Relaxed point defects in Mg2ZnAs2 (P3m1)

Each is one defect in a periodic cell, named by the atoms that it adds and removes. Nearby atoms may have rearranged, and its site needn't be the most stable one. Unless it was free, the lattice is the bulk crystal's, which may come from another functional.

One As vacancy (As19Mg20Zn10, charge +3), relaxed in r2SCAN+rVV10:
49
Lattice="6.1955 -3.577 6.7061 8.2607 0 -6.7061 4.1304 7.154 6.7061" pbc="T T T"
As 4.043 -0.027 -2.653
As 10.349 3.59 -2.612
Zn 12.45 -2.429 -1.721
Zn 5.709 1.445 -1.683
Zn 10.751 1.406 -1.642
Mg 12.451 -0.114 0.037
Mg 0.037 0 0.039
Mg 4.03 -0.024 0.023
Mg 8.255 0.023 -0.013
Mg 10.366 3.664 0.051
As 6.179 1.2 0.803
As 10.335 1.189 0.822
As 8.242 4.779 0.935
As 2.043 1.212 1.085
As 12.425 4.809 1.076
As 12.484 -2.414 1.154
Mg 6.203 -1.207 2.367
Mg 10.31 -1.176 2.398
Mg 14.512 -0.951 2.363
Mg 4.139 2.437 2.411
Mg 8.246 2.397 2.389
Mg 12.435 2.385 2.386
Mg 10.187 5.854 2.378
As 8.254 -0.016 4.013
As 12.413 0.039 4.049
As 6.197 3.566 4.049
As 10.317 3.592 4.024
As 4.139 -0.082 4.069
As 14.552 3.551 4.096
Zn 8.197 -2.384 4.925
Zn 6.194 1.196 4.908
Zn 10.277 1.182 4.918
Zn 4.163 4.801 4.921
Zn 14.473 1.175 5.007
Zn 12.431 4.253 5.039
Zn 8.232 4.752 4.956
Mg 8.253 -0.031 6.668
Mg 12.39 0.078 6.708
Mg 6.171 3.615 6.678
Mg 10.29 3.559 6.689
Mg 14.597 3.608 6.769
As 12.413 4.785 7.503
As 6.199 1.237 7.576
As 10.3 1.199 7.608
As 8.288 4.75 7.609
Mg 8.26 2.368 9.076
Mg 12.338 2.354 9.119
Mg 6.383 5.849 9.067
As 10.326 3.567 10.778

One As vacancy (As19Mg20Zn10, charge -3), loosely relaxed in r2SCAN+rVV10:
49
Lattice="6.1955 -3.577 6.7061 8.2607 0 -6.7061 4.1304 7.154 6.7061" pbc="T T T"
Mg 8.282 0.006 -6.632
Mg 10.261 -1.156 -3.972
As 3.968 -0.01 -2.63
As 10.408 3.638 -2.632
Zn 6.281 1.122 -2.286
Zn 10.313 1.055 -2.318
Zn 12.394 -2.424 -1.771
Mg 8.311 0.016 -0.867
Mg 12.365 -0.018 -0.011
Mg 4.124 0.057 0.022
Mg 6.213 3.53 0.007
Mg 10.381 3.541 0.004
As 6.278 1.147 0.847
As 10.237 1.132 0.819
As 8.255 -2.229 0.853
As 12.415 -2.396 1.047
As 8.281 4.77 0.958
As 2.049 1.184 1.12
As 12.375 4.812 1.123
Mg 6.317 -1.092 2.369
Mg 10.209 -1.098 2.391
Mg 8.283 2.283 2.379
Mg 12.253 2.293 2.447
Mg 4.278 2.339 2.478
Mg 10.338 5.995 2.634
Mg 14.453 -1.325 2.722
As 4.386 -0.072 4.072
As 12.337 0.12 4.097
As 14.51 3.447 4.108
As 10.137 3.501 4.077
As 8.338 0.016 4.17
As 6.172 3.561 4.162
Zn 12.38 4.903 4.385
Zn 8.208 -2.341 4.968
Zn 14.486 1.12 5.012
Zn 4.154 4.785 5.007
Zn 8.2 4.788 5.015
Zn 6.287 1.193 5.062
Zn 10.311 1.222 5.09
Mg 14.425 3.615 6.716
Mg 10.372 3.661 6.683
Mg 8.285 -0.031 6.847
Mg 6.163 3.597 6.828
As 6.186 1.174 7.697
As 10.374 1.236 7.697
As 8.263 4.794 7.684
Mg 12.402 2.488 9.123
Mg 8.248 2.373 9.22
As 10.349 3.556 10.862

One As vacancy (As19Mg20Zn10, charge +1), relaxed in r2SCAN+rVV10:
49
Lattice="6.1955 -3.577 6.7061 8.2607 0 -6.7061 4.1304 7.154 6.7061" pbc="T T T"
As 4.137 0.018 -2.677
As 8.276 0.01 -2.709
As 10.341 3.529 -2.694
Zn 12.459 -2.399 -1.788
Zn 6.144 1.174 -1.768
Zn 10.297 1.185 -1.748
Mg 8.232 0.022 -0.037
Mg 12.349 0.025 -0.03
Mg 0.326 0.171 0.025
Mg 3.832 0.188 0.038
Mg 6.181 3.577 0.026
Mg 10.359 3.593 -0.034
As 12.51 -2.378 0.861
As 6.113 1.172 0.906
As 10.3 1.229 0.948
As 8.269 4.767 0.902
As 12.432 4.856 0.877
Mg 6.221 -1.19 2.382
Mg 10.337 -1.185 2.416
Mg 8.253 2.424 2.434
Mg 12.394 2.383 2.446
Mg 10.354 5.95 2.387
Mg 14.235 -1.076 2.612
Mg 4.353 2.507 2.639
Mg 14.472 5.752 2.61
As 4.071 0.031 4.007
As 8.24 -0.017 4.055
As 12.316 0.016 4.116
As 14.506 3.511 4.078
As 6.272 3.603 4.128
As 10.32 3.559 4.073
Zn 8.264 -2.396 4.786
Zn 14.434 1.133 4.941
Zn 6.217 1.173 4.947
Zn 12.388 4.731 4.92
Zn 4.152 4.803 4.945
Zn 10.227 1.189 4.989
Zn 8.316 4.843 4.982
Mg 8.249 -0.355 6.741
Mg 6.238 3.552 6.745
Mg 10.304 3.557 6.718
Mg 14.523 3.582 6.702
As 6.229 1.116 7.594
As 10.249 1.122 7.637
As 12.42 4.761 7.556
As 8.26 4.874 7.619
Mg 8.237 2.366 9.11
Mg 12.403 2.378 9.118
As 10.366 3.566 10.725

One As vacancy (As19Mg20Zn10, charge -1), loosely relaxed in r2SCAN+rVV10:
49
Lattice="6.1955 -3.577 6.7061 8.2607 0 -6.7061 4.1304 7.154 6.7061" pbc="T T T"
As 4.191 -0.028 -2.733
As 8.242 -0.013 -2.654
As 10.36 3.572 -2.658
Zn 12.447 -2.411 -1.788
Zn 6.153 1.172 -1.755
Zn 10.292 1.197 -1.779
Mg 8.224 0.023 -0.008
Mg 12.358 0.046 -0.034
Mg 3.771 0.213 -0.022
Mg 0.401 0.254 0.049
Mg 10.399 3.611 -0.014
As 12.507 -2.359 0.821
As 6.075 1.181 0.906
As 8.269 4.751 0.892
As 12.453 4.932 0.922
As 10.307 1.235 0.962
Mg 6.202 -1.179 2.418
Mg 10.362 -1.21 2.416
Mg 10.361 6 2.397
Mg 14.392 -1.146 2.529
Mg 8.246 2.396 2.46
Mg 12.408 2.412 2.455
Mg 4.263 2.48 2.614
Mg 14.477 5.813 2.627
As 4.098 0.02 4.03
As 8.23 -0.018 4.054
As 12.34 -0.012 4.062
As 14.478 3.502 4.056
As 6.226 3.592 4.109
As 10.314 3.562 4.081
Zn 8.254 -2.447 4.767
Zn 14.446 1.112 4.926
Zn 12.395 4.742 4.944
Zn 6.235 1.173 4.982
Zn 10.238 1.168 4.978
Zn 4.14 4.825 4.993
Zn 8.308 4.829 4.963
Mg 12.375 -0.007 6.696
Mg 6.22 3.593 6.744
Mg 10.308 3.56 6.733
Mg 14.519 3.573 6.692
Mg 8.218 -0.467 6.816
As 10.262 1.108 7.612
As 6.222 1.171 7.599
As 12.43 4.757 7.601
As 8.257 4.905 7.586
Mg 8.247 2.356 9.112
Mg 12.374 2.359 9.126
As 10.286 3.527 10.677

One As vacancy (As19Mg20Zn10, charge +2, atomic moments summing to 0.3 μB), relaxed in r2SCAN+rVV10:
49
Lattice="6.1955 -3.577 6.7061 8.2607 0 -6.7061 4.1304 7.154 6.7061" pbc="T T T"
Mg 8.285 0 -6.674
Mg 10.48 -1.275 -4.297
As 4.061 -0.013 -2.641
As 10.364 3.578 -2.601
Zn 12.436 -2.415 -1.752
Zn 5.9 1.35 -1.741
Zn 10.607 1.323 -1.683
Mg 8.257 0.015 -0.313
Mg 12.433 -0.083 0.045
Mg 4.06 0.006 0.027
Mg 10.375 3.63 0.049
As 6.218 1.179 0.82
As 10.299 1.168 0.834
As 8.252 4.769 0.928
As 12.465 -2.414 1.125
As 2.041 1.204 1.081
As 12.417 4.807 1.074
Mg 6.237 -1.171 2.344
Mg 10.278 -1.161 2.389
Mg 14.493 -1.011 2.416
Mg 8.25 2.349 2.359
Mg 4.152 2.418 2.434
Mg 12.405 2.372 2.401
Mg 10.213 5.874 2.413
As 10.292 3.587 4.037
As 4.161 -0.056 4.084
As 8.265 -0.011 4.057
As 12.407 0.042 4.058
As 6.198 3.559 4.066
As 14.518 3.558 4.102
Zn 8.215 -2.384 4.932
Zn 6.208 1.194 4.947
Zn 4.165 4.794 4.93
Zn 10.294 1.188 4.951
Zn 14.474 1.173 4.999
Zn 12.403 4.418 5.003
Zn 8.226 4.757 4.955
Mg 8.26 -0.03 6.706
Mg 12.386 0.044 6.711
Mg 6.174 3.61 6.703
Mg 10.298 3.573 6.698
Mg 14.556 3.605 6.763
As 12.403 4.815 7.517
As 6.201 1.228 7.613
As 10.314 1.205 7.628
As 8.278 4.771 7.622
Mg 8.253 2.381 9.098
Mg 12.368 2.372 9.106
As 10.331 3.564 10.779

One As vacancy (As19Mg20Zn10, charge -2, atomic moments summing to 0.5 μB), loosely relaxed in r2SCAN+rVV10:
49
Lattice="6.1955 -3.577 6.7061 8.2607 0 -6.7061 4.1304 7.154 6.7061" pbc="T T T"
Mg 8.273 -0.014 -6.643
Mg 10.339 -1.154 -4.031
As 3.991 0.024 -2.629
As 10.393 3.525 -2.611
Zn 6.317 1.147 -2.361
Zn 10.353 1.055 -1.988
Zn 12.404 -2.443 -1.777
Mg 8.159 0.009 -0.698
Mg 12.389 -0.054 0.04
Mg 4.157 0.068 0.015
Mg 6.195 3.505 -0.027
Mg 10.373 3.561 0.028
As 10.232 1.126 0.782
As 8.253 -2.245 0.863
As 6.259 1.167 0.938
As 8.253 4.771 0.927
As 12.42 -2.422 1.065
As 2.05 1.184 1.098
As 12.381 4.807 1.119
Mg 6.286 -1.122 2.384
Mg 10.188 -1.113 2.395
Mg 8.272 2.314 2.387
Mg 12.302 2.332 2.453
Mg 4.257 2.351 2.489
Mg 10.261 5.943 2.543
Mg 14.452 -1.225 2.616
As 4.305 -0.067 4.116
As 12.331 0.132 4.062
As 14.547 3.439 4.079
As 10.194 3.545 4.054
As 8.306 -0.003 4.18
As 6.188 3.566 4.165
Zn 12.472 4.962 4.392
Zn 8.2 -2.375 5.004
Zn 14.491 1.115 4.986
Zn 4.144 4.75 4.982
Zn 8.223 4.807 4.988
Zn 6.266 1.199 5.059
Zn 10.301 1.229 5.052
Mg 14.421 3.625 6.687
Mg 10.377 3.657 6.67
Mg 8.29 -0.022 6.834
Mg 6.176 3.613 6.818
As 6.192 1.184 7.69
As 10.372 1.24 7.677
As 8.276 4.804 7.667
Mg 12.405 2.496 9.112
Mg 8.274 2.364 9.197
As 10.335 3.523 10.838

One interstitial As atom (As21Mg20Zn10, charge +1), loosely relaxed in r2SCAN+rVV10:
51
Lattice="6.1955 -3.577 6.7061 8.2607 0 -6.7061 4.1304 7.154 6.7061" pbc="T T T"
As 6.827 0.23 -3.313
As 9.022 -0.313 -2.643
As 3.813 0.062 -2.573
As 10.364 3.53 -2.646
Zn 10.579 1.257 -1.663
Zn 5.711 1.516 -1.649
Mg 8.315 0.021 -0.093
Mg 10.349 3.518 -0.071
Mg 4.037 0.009 0.026
Mg 12.518 0.042 0.075
As 6.196 1.2 0.83
As 12.443 4.712 0.839
As 8.289 4.749 0.925
As 2.008 1.221 0.989
As 10.375 1.2 0.968
As 12.467 -2.282 1.183
Mg 10.333 5.255 2.323
Mg 6.296 -1.174 2.426
Mg 4.145 2.366 2.427
Mg 8.264 2.371 2.446
Mg 12.397 2.414 2.446
Mg 10.288 -1.133 2.494
Mg 14.581 -0.989 2.479
As 6.24 3.569 4.04
As 4.306 0.004 4.144
As 8.312 0.021 4.066
As 12.372 0.168 4.108
As 14.475 3.436 4.136
As 10.323 3.555 4.191
Zn 16.467 4.752 4.518
Zn 6.306 1.192 4.95
Zn 4.16 4.737 4.879
Zn 8.265 4.844 4.91
Zn 8.09 -2.322 5.047
Zn 14.523 1.129 4.985
Zn 10.316 1.213 5.011
Zn 12.455 4.631 5.039
Mg 6.287 3.558 6.639
Mg 8.302 0.01 6.718
Mg 12.401 0.084 6.747
Mg 18.506 3.585 6.74
Mg 10.374 3.594 6.784
Mg 14.607 3.598 6.795
As 8.315 4.79 7.649
As 12.457 4.79 7.643
As 10.337 1.211 7.7
As 6.284 1.258 7.687
Mg 6.27 5.804 8.924
Mg 8.281 2.373 9.165
Mg 12.376 2.435 9.161
As 10.283 3.562 10.813

One interstitial As atom (As21Mg20Zn10, charge +3), loosely relaxed in r2SCAN+rVV10:
51
Lattice="6.1955 -3.577 6.7061 8.2607 0 -6.7061 4.1304 7.154 6.7061" pbc="T T T"
Mg 10.309 -1.219 -4.323
As 8.179 -0.054 -2.682
As 10.321 3.649 -2.68
As 4.109 -0.03 -2.609
Zn 6.17 1.193 -1.77
Zn 10.108 1.077 -1.727
Zn 12.275 -2.474 -1.633
Mg 4.119 -0.002 0.012
Mg 8.199 -0.045 -0.021
Mg 12.427 -0.022 0.039
Mg 6.226 3.574 -0.002
Mg 10.313 3.618 0.038
Mg 14.419 -3.47 0.06
As 10.304 1.178 0.84
As 6.201 1.194 0.941
As 12.405 4.83 0.921
As 12.323 -2.381 0.983
As 2.058 1.194 0.97
As 8.253 4.769 0.975
Mg 4.135 2.383 2.139
Mg 6.247 -1.166 2.363
Mg 10.313 -1.212 2.4
Mg 14.416 -1.208 2.42
Mg 8.308 2.302 2.383
Mg 12.386 2.382 2.413
Mg 10.275 5.95 2.412
As 6.193 3.579 3.972
As 10.3 3.559 4.034
As 4.268 -0.099 4.066
As 8.442 -0.031 4.081
As 12.436 -0.011 4.053
As 14.41 3.561 4.065
As 4.19 2.445 4.912
Zn 8.265 -2.392 4.97
Zn 6.43 0.961 5.026
Zn 10.409 1.219 4.955
Zn 14.361 1.233 5.031
Zn 12.358 4.749 4.95
Zn 8.37 4.826 5.024
Zn 4.072 5.08 5.023
Mg 8.37 -0.001 6.741
Mg 6.194 3.57 6.705
Mg 10.328 3.56 6.681
Mg 14.396 3.568 6.734
As 6.258 1.176 7.642
As 8.258 4.761 7.609
As 12.352 4.775 7.648
As 10.389 1.225 7.677
Mg 8.306 2.446 9.082
Mg 12.373 2.453 9.117
As 10.232 3.751 10.804

One interstitial As atom (As21Mg20Zn10, charge -1), loosely relaxed in r2SCAN+rVV10:
51
Lattice="6.1955 -3.577 6.7061 8.2607 0 -6.7061 4.1304 7.154 6.7061" pbc="T T T"
Mg 10.149 -1.072 -4.267
As 10.38 3.624 -2.755
As 8.065 0.06 -2.65
Zn 12.229 -2.258 -1.866
Zn 5.935 1.244 -1.898
Zn 10.123 1.237 -1.823
Mg 14.328 -3.521 -0.071
Mg 3.954 -0.034 -0.125
Mg 12.292 0.074 -0.075
Mg 10.36 3.623 -0.124
Mg 8.071 0.119 0.01
As 5.926 1.272 0.693
As 12.284 -2.326 0.831
As 8.296 4.827 0.837
As 1.924 1.231 0.892
As 10.233 1.266 0.856
As 12.31 4.857 0.934
Mg 10.315 -1.194 2.071
Mg 5.927 -1.193 2.29
Mg 4.085 2.424 2.324
Mg 14.406 -1.176 2.371
Mg 12.326 2.367 2.408
Mg 8.318 2.649 2.365
Mg 10.259 5.989 2.399
As 7.429 0.505 3.446
As 3.872 0.109 4.017
As 12.592 0.057 3.992
As 10.298 3.551 4.039
As 14.353 3.621 3.99
As 6.043 3.711 4.014
As 8.174 6.921 3.967
As 9.312 -0.593 4.277
Zn 14.553 1.211 4.848
Zn 4.077 4.922 4.825
Zn 8.158 -2.614 4.933
Zn 8.201 4.654 4.88
Zn 12.298 4.838 4.898
Zn 10.597 1.32 5.009
Zn 5.871 1.379 4.986
Mg 8.23 0.064 6.531
Mg 12.432 0.056 6.627
Mg 14.351 3.602 6.596
Mg 6.063 3.676 6.644
Mg 10.24 3.633 6.671
As 6.134 1.253 7.536
As 12.308 4.833 7.549
As 10.332 1.275 7.619
As 8.146 4.774 7.595
Mg 8.177 2.424 9.074
Mg 12.301 2.474 9.093
As 10.155 3.727 10.71

One interstitial As atom (As21Mg20Zn10, charge -3), loosely relaxed in r2SCAN+rVV10:
51
Lattice="6.1955 -3.577 6.7061 8.2607 0 -6.7061 4.1304 7.154 6.7061" pbc="T T T"
As 8.933 0.345 -3.045
As 3.781 0.164 -2.741
As 10.457 3.642 -2.64
As 6.917 -0.761 -2.32
Zn 5.903 1.339 -1.772
Zn 12.31 -2.349 -1.73
Zn 10.629 1.288 -1.663
Mg 8.311 0.017 -0.235
Mg 4.182 -0.079 -0.13
Mg 12.56 0.024 -0.017
Mg 6.246 3.596 -0.013
Mg 10.413 3.559 -0.023
Mg 0.086 0.059 0.061
As 2.194 1.286 0.82
As 12.427 -2.347 0.943
As 6.243 1.22 0.933
As 10.42 1.155 0.886
As 8.332 4.77 0.895
As 12.484 4.771 0.896
Mg 10.343 5.919 2.06
Mg 6.257 -1.191 2.424
Mg 10.323 -1.199 2.389
Mg 14.594 -1.033 2.416
Mg 8.241 2.308 2.414
Mg 4.197 2.404 2.402
Mg 12.401 2.391 2.417
Mg 14.607 5.836 2.481
As 8.281 -0.023 3.986
As 12.454 -0.01 4.033
As 10.254 3.23 3.954
As 6.184 3.633 4.004
As 4.296 0.026 4.068
As 14.411 3.536 4.075
Zn 8.354 4.871 4.563
Zn 8.089 -2.31 4.936
Zn 10.356 1.033 4.911
Zn 14.538 1.147 4.937
Zn 6.322 1.26 4.864
Zn 12.304 4.397 4.94
Zn 4.177 4.858 4.922
Mg 8.333 0.073 6.634
Mg 10.218 3.617 6.559
Mg 6.353 3.664 6.6
Mg 14.443 3.618 6.714
As 10.395 1.254 7.623
As 12.362 4.774 7.597
As 6.305 1.285 7.654
As 8.313 4.798 7.767
Mg 8.328 2.408 9.182
Mg 12.265 2.516 9.153
As 10.171 3.629 10.812

One interstitial Mg atom (As20Mg21Zn10, charge +2), relaxed in r2SCAN+rVV10:
51
Lattice="6.1955 -3.577 6.7061 8.2607 0 -6.7061 4.1304 7.154 6.7061" pbc="T T T"
Mg 10.331 -1.18 -4.254
As 8.209 -0.054 -2.671
As 4.125 -0.01 -2.599
As 10.318 3.583 -2.615
Zn 10.199 1.109 -1.898
Zn 6.178 1.189 -1.76
Zn 12.368 -2.45 -1.748
Mg 12.387 2.384 -0.932
Mg 0.049 -0.014 0.02
Mg 4.161 0.032 0.023
Mg 8.287 0.023 -0.021
Mg 10.108 3.721 0.043
Mg 12.396 -0.237 0.076
As 10.403 1.253 0.816
As 12.385 4.688 0.836
As 6.24 1.227 0.942
As 12.411 -2.517 1.002
As 2.081 1.214 0.972
As 8.138 4.821 1.031
Mg 4.168 2.414 2.327
Mg 10.345 -1.258 2.436
Mg 14.453 -1.209 2.446
Mg 6.284 -1.128 2.409
Mg 8.261 2.395 2.44
Mg 12.373 2.377 2.478
Mg 10.277 5.895 2.478
As 8.334 -0.041 4.048
As 12.377 -0.016 4.048
As 4.136 -0.004 4.127
As 6.161 3.552 4.135
As 10.309 3.561 4.068
As 14.451 3.565 4.058
Zn 6.318 1.092 4.847
Zn 4.111 4.928 4.842
Zn 14.377 1.204 4.909
Zn 8.281 4.795 4.946
Zn 8.286 -2.396 4.997
Zn 10.326 1.192 4.952
Zn 12.377 4.752 4.953
Mg 8.258 0.013 6.71
Mg 12.364 0.016 6.688
Mg 10.345 3.601 6.704
Mg 14.446 3.57 6.695
Mg 6.402 3.687 6.792
As 6.136 1.222 7.561
As 10.303 1.225 7.646
As 12.417 4.809 7.622
As 8.359 4.845 7.736
Mg 12.334 2.472 9.146
Mg 8.277 2.409 9.153
As 10.34 3.657 10.786

One interstitial Zn atom (As20Mg20Zn11, charge +2), loosely relaxed in r2SCAN+rVV10:
51
Lattice="6.1955 -3.577 6.7061 8.2607 0 -6.7061 4.1304 7.154 6.7061" pbc="T T T"
Zn 8.276 0.105 -4.628
As 4.16 -0.006 -2.618
As 10.324 3.502 -2.627
As 8.268 -0.051 -2.325
Zn 12.442 -2.4 -1.778
Zn 6.188 1.178 -1.668
Zn 10.336 1.166 -1.658
Mg 4.072 0.036 0.008
Mg 12.426 0.017 0.009
Mg 6.184 3.572 0.018
Mg 10.446 3.635 -0.005
Mg 8.298 0.033 0.259
As 12.545 -2.392 0.936
As 1.949 1.205 0.929
As 8.283 4.736 0.89
As 6.152 1.212 0.973
As 10.407 1.246 0.988
As 12.408 4.898 1.112
Mg 6.166 -1.133 2.388
Mg 14.445 -0.725 2.436
Mg 4.087 2.342 2.415
Mg 8.313 2.426 2.441
Mg 10.44 -1.199 2.476
Mg 12.404 2.419 2.516
Mg 10.082 5.727 2.575
Mg 14.729 5.752 2.564
As 8.253 0.003 4.034
As 6.242 3.585 4.038
As 4.121 -0.018 4.096
As 12.406 -0.023 4.106
As 10.342 3.533 4.143
As 14.511 3.538 4.136
Zn 4.122 4.742 4.448
Zn 8.243 -2.387 4.673
Zn 6.185 1.21 4.866
Zn 10.302 1.148 4.957
Zn 14.476 1.173 4.972
Zn 12.425 4.704 5.04
Zn 8.281 4.757 4.983
Mg 6.13 3.748 6.644
Mg 8.203 0.018 6.653
Mg 10.382 3.561 6.766
Mg 14.554 3.577 6.762
As 10.299 1.156 7.622
As 6.173 1.354 7.55
As 8.296 4.794 7.589
As 12.475 4.75 7.674
Mg 8.184 2.418 9.027
Mg 12.472 2.349 9.074
As 10.294 3.578 10.534
Mg 10.423 3.424 12.996

As in place of one Mg atom (As21Mg19Zn10, charge +3), relaxed in r2SCAN+rVV10:
50
Lattice="6.1955 -3.577 6.7061 8.2607 0 -6.7061 4.1304 7.154 6.7061" pbc="T T T"
Mg 10.341 -1.174 -4.19
As 4.144 -0.041 -2.651
As 10.338 3.529 -2.683
As 8.247 -0.004 -2.619
Zn 12.27 -2.339 -2.047
Zn 10.284 1.176 -1.754
Zn 6.171 1.143 -1.74
Mg 4.074 -0.029 -0.012
Mg 8.245 0.009 0.011
Mg 12.383 -0.034 -0.046
Mg 6.198 3.581 0.022
Mg 10.416 3.593 -0.042
As 1.877 1.123 0.845
As 12.531 -2.468 0.867
As 6.133 1.2 0.92
As 10.349 1.204 0.928
As 8.318 4.745 0.872
As 12.421 4.979 0.893
As 8.339 -2.358 1.02
Mg 6.213 -1.054 2.406
Mg 8.289 2.399 2.398
Mg 14.401 -1.141 2.515
Mg 10.288 5.906 2.515
Mg 10.204 -1.043 2.594
Mg 12.341 2.153 2.586
Mg 4.355 2.47 2.565
As 4.103 0.057 4.038
As 14.399 3.525 4.038
As 12.363 -0.066 4.113
As 8.22 0.076 4.123
As 10.366 3.547 4.096
As 6.307 3.589 4.114
Zn 8.336 -2.314 4.72
Zn 4.16 4.675 4.672
Zn 14.461 1.145 4.948
Zn 12.382 4.777 4.926
Zn 6.147 1.222 5.003
Zn 10.308 1.196 5.011
Zn 8.354 4.753 5.023
Mg 8.213 0.035 6.746
Mg 14.486 3.567 6.673
Mg 6.232 3.658 6.738
Mg 10.41 3.581 6.762
As 6.111 1.245 7.634
As 10.326 1.185 7.714
As 8.332 4.771 7.712
Mg 8.149 2.343 9.103
Mg 12.552 2.315 9.107
As 10.314 3.584 10.858
As 10.31 3.593 13.31

As in place of one Mg atom (As21Mg19Zn10, charge +1), relaxed in r2SCAN+rVV10:
50
Lattice="6.1955 -3.577 6.7061 8.2607 0 -6.7061 4.1304 7.154 6.7061" pbc="T T T"
Mg 10.316 -1.224 -4.235
As 8.256 0.006 -2.666
As 10.308 3.558 -2.661
As 4.078 -0.004 -2.608
Zn 12.424 -2.395 -1.794
Zn 6.152 1.171 -1.775
Zn 10.318 1.183 -1.772
Mg 4.125 -0.019 0.013
Mg 8.247 0.035 -0.028
Mg 12.363 0.013 -0.028
Mg 10.323 3.582 -0.018
As 6.175 1.206 0.922
As 10.311 1.205 0.928
As 12.42 4.722 0.937
As 8.28 4.805 0.937
As 12.459 -2.365 0.978
As 2.047 1.239 0.984
Mg 6.216 -1.179 2.425
Mg 10.318 -1.159 2.445
As 14.481 -1.191 2.357
Mg 4.16 2.417 2.441
Mg 8.255 2.403 2.422
Mg 12.349 2.367 2.441
Mg 10.363 5.926 2.45
As 12.382 -0.024 4.05
As 4.128 -0.022 4.062
As 8.265 -0.006 4.077
As 6.21 3.521 4.09
As 10.321 3.588 4.069
As 14.48 3.592 4.09
Zn 8.233 -2.372 4.931
Zn 6.182 1.143 4.902
Zn 10.318 1.207 4.929
Zn 14.443 1.197 4.923
Zn 4.156 4.745 4.923
Zn 8.249 4.76 4.946
Zn 12.396 4.754 4.935
Mg 8.302 0.042 6.692
Mg 12.419 0.01 6.686
Mg 6.227 3.561 6.709
Mg 10.351 3.604 6.704
Mg 14.469 3.599 6.71
Mg 4.162 7.1 6.69
As 10.368 1.217 7.636
As 12.418 4.816 7.63
As 6.187 1.151 7.696
As 8.27 4.762 7.658
Mg 12.415 2.416 9.119
Mg 8.293 2.385 9.169
As 10.339 3.553 10.773

As in place of one Mg atom (As21Mg19Zn10, charge +2, atomic moments summing to 0.5 μB), relaxed in r2SCAN+rVV10:
50
Lattice="6.1955 -3.577 6.7061 8.2607 0 -6.7061 4.1304 7.154 6.7061" pbc="T T T"
Mg 10.342 -1.181 -4.207
As 10.313 3.543 -2.67
As 4.154 -0.031 -2.645
As 8.254 -0.008 -2.623
Zn 12.31 -2.364 -1.993
Zn 10.292 1.181 -1.758
Zn 6.186 1.162 -1.742
Mg 4.103 -0.023 -0.012
Mg 8.259 0.004 0.006
Mg 12.374 -0.032 -0.029
Mg 6.194 3.585 0.023
Mg 10.388 3.605 -0.036
As 12.478 -2.432 0.93
As 1.978 1.162 0.892
As 6.164 1.197 0.925
As 10.337 1.221 0.924
As 8.298 4.76 0.899
As 12.413 4.904 0.917
As 8.325 -2.363 0.998
Mg 6.215 -1.092 2.407
Mg 8.283 2.394 2.401
Mg 14.42 -1.149 2.499
Mg 12.361 2.221 2.536
Mg 4.281 2.437 2.519
Mg 10.299 5.92 2.495
Mg 10.241 -1.075 2.551
As 4.112 0.034 4.051
As 8.237 0.048 4.108
As 12.372 -0.038 4.107
As 14.411 3.542 4.052
As 6.262 3.569 4.093
As 10.353 3.555 4.092
Zn 4.139 4.697 4.72
Zn 8.323 -2.344 4.777
Zn 12.382 4.773 4.933
Zn 6.157 1.198 4.988
Zn 10.309 1.197 4.997
Zn 14.453 1.166 4.962
Zn 8.312 4.749 4.989
As 6.2 -3.548 6.645
Mg 8.235 0.024 6.736
Mg 6.213 3.634 6.723
Mg 10.387 3.588 6.747
Mg 14.49 3.582 6.689
As 6.132 1.225 7.63
As 10.323 1.196 7.701
As 8.31 4.77 7.687
Mg 8.169 2.349 9.102
Mg 12.516 2.342 9.118
As 10.323 3.576 10.798

Mg in place of one As atom (As19Mg21Zn10, charge +1), loosely relaxed in r2SCAN+rVV10:
50
Lattice="6.1955 -3.577 6.7061 8.2607 0 -6.7061 4.1304 7.154 6.7061" pbc="T T T"
Mg 8.31 0.001 -3.512
As 4.047 0.045 -2.575
As 10.372 3.477 -2.551
Zn 6.285 1.221 -2.147
Zn 12.461 -2.457 -1.765
Zn 10.529 1.171 -1.699
Mg 8.124 0.046 -0.398
Mg 6.091 3.494 -0.03
Mg 12.395 -0.135 0.095
Mg 4.043 0.092 0.075
Mg 10.404 3.605 0.091
As 8.327 -2.293 0.831
As 10.244 1.127 0.834
As 8.171 4.711 0.873
As 6.176 1.173 0.973
As 12.513 -2.476 1.209
As 12.385 4.872 1.223
As 1.948 1.164 1.301
Mg 6.298 -1.15 2.334
Mg 10.242 -1.153 2.436
Mg 8.233 2.33 2.371
Mg 14.383 -0.73 2.544
Mg 4.196 2.384 2.511
Mg 12.358 2.393 2.479
Mg 9.894 5.768 2.483
As 12.295 0.145 4.074
As 14.615 3.415 4.121
As 6.198 3.591 4.126
As 10.314 3.616 4.058
As 4.234 -0.08 4.158
As 8.253 -0.005 4.163
Zn 12.617 4.879 4.684
Zn 8.184 -2.398 4.849
Zn 4.132 4.759 4.89
Zn 14.462 1.106 5.02
Zn 6.227 1.222 5
Zn 10.234 1.254 5.03
Zn 8.255 4.792 4.977
Mg 10.438 3.61 6.67
Mg 14.542 3.607 6.741
Mg 4.181 7.13 6.676
Mg 8.217 -0.091 6.811
Mg 6.135 3.713 6.751
As 10.288 1.212 7.649
As 6.152 1.291 7.606
As 8.339 4.782 7.586
Mg 8.255 2.398 9.078
Mg 12.392 2.411 9.1
Mg 6.566 5.675 9.313
As 10.327 3.509 10.748
